Relaxed crystal structures

Cu2CdO4 (I41/amd), relaxed in r2SCAN+U:
{"group": "I4_1/amd", "origin": 2, "cell": {"a": 5.459, "c": 11.46}, "sites": [["Cd", "4a", 0, 0.75, 0.125], ["Cu", "8d", 0, 0, 0.5], ["O", "16h", 0, 0.4729, 0.2617]]}

LiCuO2 (I41/amd), relaxed in r2SCAN+U:
{"group": "I4_1/amd", "origin": 2, "cell": {"a": 5.435, "c": 9.88}, "sites": [["Li", "8c", 0, 0, 0], ["Cu", "8d", 0, 0, 0.5], ["O", "16h", 0, 0.4733, 0.2242]]}

LiCuO2 (P21/c), relaxed in r2SCAN+U:
{"group": "P2_1/c", "cell": {"a": 4.736, "b": 3.214, "c": 4.92, "beta": 102.08}, "sites": [["Cu", "2a", 0, 0, 0], ["Li", "2d", 0.5, 0, 0.5], ["O", "4e", 0.2259, 0.3598, 0.2509]]}
